Relaxed structures: I4/m Nb5Se4(110) on Fm-3m ZrO2(111)

3 cells of Nb5Se4(110) on 7 of ZrO2(111), with [001] along [10-1]; the film is strained by +4.3% and +3.7% in the plane and −2.7% along its normal. The learned potential PET-MAD placed the film on the substrate, for up to three pairs of terminations. DFT then relaxed up to 6 Å on each side of the interface, with the rest of the substrate held and the rest of the film rigid, and the same atoms of each slab alone.

The interface (30 Nb, 98 O, 24 Se and 49 Zr atoms), relaxed in r2SCAN+rVV10:
201
Lattice="3.5926 0 0 -1.7963 21.779 0 0 0 46.08" pbc="T T F"
O 0.003 2.074 6.671
O 1.799 5.186 6.671
O 0.003 8.297 6.671
O 1.799 11.408 6.671
O 0.003 14.52 6.671
O 1.799 17.631 6.671
O 0.003 20.742 6.671
Zr 1.795 3.103 7.465
Zr -0.002 6.214 7.465
Zr 1.795 9.326 7.465
Zr -0.002 12.437 7.465
Zr 1.795 15.548 7.465
Zr -0.002 18.66 7.465
Zr 1.795 21.771 7.465
O 1.798 1.035 8.205
O 0.002 4.146 8.205
O 1.798 7.258 8.205
O 0.002 10.369 8.205
O 1.798 13.48 8.205
O 0.002 16.591 8.205
O 1.798 19.703 8.205
O 0.001 -0.002 9.612
O 1.797 3.109 9.612
O 0.001 6.221 9.612
O 1.797 9.332 9.612
O 0.001 12.443 9.612
O 1.797 15.554 9.612
O 0.001 18.666 9.612
Zr 1.792 1.035 10.358
Zr -0.004 4.146 10.358
Zr 1.792 7.257 10.358
Zr -0.004 10.369 10.358
Zr 1.792 13.48 10.358
Zr -0.004 16.591 10.358
Zr 1.792 19.703 10.358
O 0.001 2.072 11.087
O 1.797 5.184 11.087
O 0.001 8.295 11.087
O 1.797 11.406 11.087
O 0.001 14.518 11.087
O 1.797 17.629 11.087
O 0.001 20.74 11.087
O 1.796 1.037 12.557
O 0 4.148 12.557
O 1.796 7.26 12.557
O 0 10.371 12.557
O 1.796 13.482 12.557
O 0 16.593 12.557
O 1.796 19.705 12.557
Zr 0 2.074 13.29
Zr 1.796 5.186 13.29
Zr 0 8.297 13.29
Zr 1.796 11.408 13.29
Zr 0 14.519 13.29
Zr 1.796 17.631 13.29
Zr 0 20.742 13.29
O 0 0 14.024
O 1.796 3.111 14.024
O 0 6.223 14.024
O 1.796 9.334 14.024
O 0 12.445 14.024
O 1.796 15.556 14.024
O 0 18.668 14.024
O 0 2.074 15.49
O 1.796 5.186 15.49
O 0 8.297 15.49
O 1.796 11.408 15.49
O 0 14.519 15.49
O 1.796 17.631 15.49
O 0 20.742 15.49
Zr 0 0 16.224
Zr 1.796 3.111 16.224
Zr 0 6.223 16.224
Zr 1.796 9.334 16.224
Zr 0 12.445 16.224
Zr 1.796 15.556 16.224
Zr 0 18.668 16.224
O 1.796 1.037 16.957
O 0 4.148 16.957
O 1.796 7.26 16.957
O 0 10.371 16.957
O 1.796 13.482 16.957
O 0 16.593 16.957
O 1.796 19.705 16.957
O 0 0 18.424
O 1.796 3.111 18.424
O 0 6.223 18.424
O 1.796 9.334 18.424
O 0 12.445 18.424
O 1.796 15.556 18.424
O 0 18.668 18.424
Zr 1.796 1.037 19.157
Zr 0 4.148 19.157
Zr 1.796 7.26 19.157
Zr 0 10.371 19.157
Zr 1.796 13.482 19.157
Zr 0 16.593 19.157
Zr 1.796 19.705 19.157
O 0 2.074 19.89
O 1.796 5.186 19.89
O 0 8.297 19.89
O 1.796 11.408 19.89
O 0 14.519 19.89
O 1.796 17.631 19.89
O 0 20.742 19.89
O -0.004 4.089 21.286
O 0.057 10.29 21.334
O -0.064 16.534 21.333
O 1.772 19.689 21.335
O 1.812 1.088 21.396
O 1.804 7.39 21.435
O 1.808 13.611 21.47
Zr 0.011 2.11 22.039
Zr 1.771 5.224 22.073
Zr 0.016 8.32 22.131
Zr 1.869 11.425 22.129
Zr 1.736 17.673 22.067
Zr 0.012 20.707 22.1
Zr 0.003 14.549 22.151
O -0.031 6.114 22.714
O 0.081 12.327 22.773
O -0.081 18.592 22.809
O -1.757 21.715 22.776
O 1.797 3.256 22.859
O 1.91 9.504 23.029
O 1.657 15.787 23.028
O 0.001 2.021 24.108
O 0.182 8.087 24.227
O -0.24 14.363 24.22
O 0.11 20.672 24.231
O 1.748 5.441 24.341
O 1.909 11.74 24.453
O 1.658 18.047 24.556
Zr 0.013 0.101 24.909
Zr 1.764 3.091 24.925
Zr -0.108 6.174 25.041
Zr 1.974 9.286 25.117
Zr 0.167 12.475 25.084
Zr 1.623 15.674 25.096
Zr -0.195 18.792 25.175
O -0.063 4.031 25.471
O 0.176 10.237 25.599
O 1.812 1.119 25.656
O -0.177 16.577 25.661
O 2.169 7.444 26.143
O 1.281 13.941 26.163
O -1.382 20.304 26.181
Se 2.611 11.728 27.908
Se 0.735 4.601 27.995
Se 0.66 18.694 28.017
Nb 2.501 6.623 28.307
Nb 0.827 13.664 28.304
Nb -1.121 20.711 28.336
Se 0.709 8.582 28.724
Se 2.53 1.059 28.752
Se -1.012 15.641 28.783
Nb 2.552 3.594 29.789
Nb 0.745 10.977 29.829
Nb -1.079 18.049 29.886
Nb -1.038 13.134 30.334
Nb 0.715 20.323 30.346
Nb 0.738 5.861 30.351
Nb 0.729 0.891 30.725
Nb 2.53 8.107 30.702
Nb 0.756 15.41 30.78
Se 0.742 3.378 31.757
Se 2.547 10.66 31.788
Se 0.719 17.89 31.869
Nb 2.536 5.363 32.447
Nb 0.739 12.623 32.447
Nb -1.057 19.882 32.447
Se 2.533 0.176 32.621
Se 0.737 7.435 32.621
Se -1.059 14.695 32.621
Se 2.534 4.281 34.826
Se 0.738 11.54 34.826
Se -1.058 18.8 34.826
Nb 0.737 6.347 35.01
Nb -1.059 13.607 35.01
Nb 0.737 20.866 35.01
Se 0.738 1.05 35.616
Se 2.534 8.31 35.616
Se 0.738 15.57 35.616
Nb 0.74 3.549 36.713
Nb 2.536 10.809 36.713
Nb 0.74 18.069 36.713
Nb 2.535 5.87 37.09
Nb 0.738 13.13 37.09
Nb -1.058 20.389 37.09
Nb 2.533 0.87 37.612
Nb 0.736 8.13 37.612
Nb -1.06 15.39 37.612
Se 2.535 3.253 38.752
Se 0.739 10.513 38.752
Se -1.057 17.773 38.752
Nb 0.738 5.224 38.995
Nb 2.535 12.484 38.995
Nb 0.738 19.744 38.995
Se 2.533 7.231 39.447
Se 0.737 14.491 39.447
Se -1.06 21.751 39.447

The strained slab of I4/m Nb5Se4(110) alone (30 Nb and 24 Se atoms), relaxed in r2SCAN+rVV10:
54
Lattice="3.5926 0 0 -1.7963 21.779 0 0 0 25.6" pbc="T T F"
Se 0.736 4.662 6.999
Se 2.532 11.922 6.999
Se 0.736 19.182 6.999
Nb 2.532 6.668 7.521
Nb 0.736 13.927 7.521
Nb -1.06 21.188 7.521
Se 2.533 1.383 7.677
Se 0.736 8.643 7.678
Se -1.06 15.902 7.678
Nb 2.533 3.779 8.843
Nb 0.736 11.038 8.843
Nb -1.06 18.298 8.843
Nb 0.736 5.926 9.441
Nb -1.06 13.186 9.441
Nb 0.736 20.445 9.441
Nb 0.736 0.945 9.735
Nb 2.532 8.206 9.735
Nb 0.736 15.465 9.735
Se 0.736 3.485 10.838
Se 2.532 10.744 10.838
Se 0.736 18.004 10.838
Nb 2.533 5.454 11.521
Nb 0.737 12.713 11.521
Nb -1.06 19.973 11.521
Se 2.531 0.267 11.695
Se 0.734 7.526 11.695
Se -1.062 14.786 11.695
Se 2.532 4.372 13.9
Se 0.735 11.631 13.9
Se -1.061 18.891 13.9
Nb 0.734 6.438 14.084
Nb -1.062 13.697 14.084
Nb 0.734 20.957 14.084
Se 0.735 1.141 14.69
Se 2.531 8.401 14.69
Se 0.735 15.66 14.69
Nb 0.737 3.64 15.787
Nb 2.533 10.899 15.787
Nb 0.737 18.159 15.787
Nb 2.532 5.961 16.164
Nb 0.735 13.22 16.164
Nb -1.061 20.48 16.164
Nb 2.53 0.961 16.686
Nb 0.733 8.221 16.686
Nb -1.063 15.481 16.686
Se 2.532 3.344 17.826
Se 0.736 10.604 17.826
Se -1.06 17.863 17.826
Nb 0.736 5.315 18.069
Nb 2.532 12.575 18.069
Nb 0.736 19.834 18.069
Se 0.734 0.062 18.521
Se 2.53 7.322 18.521
Se 0.734 14.582 18.521
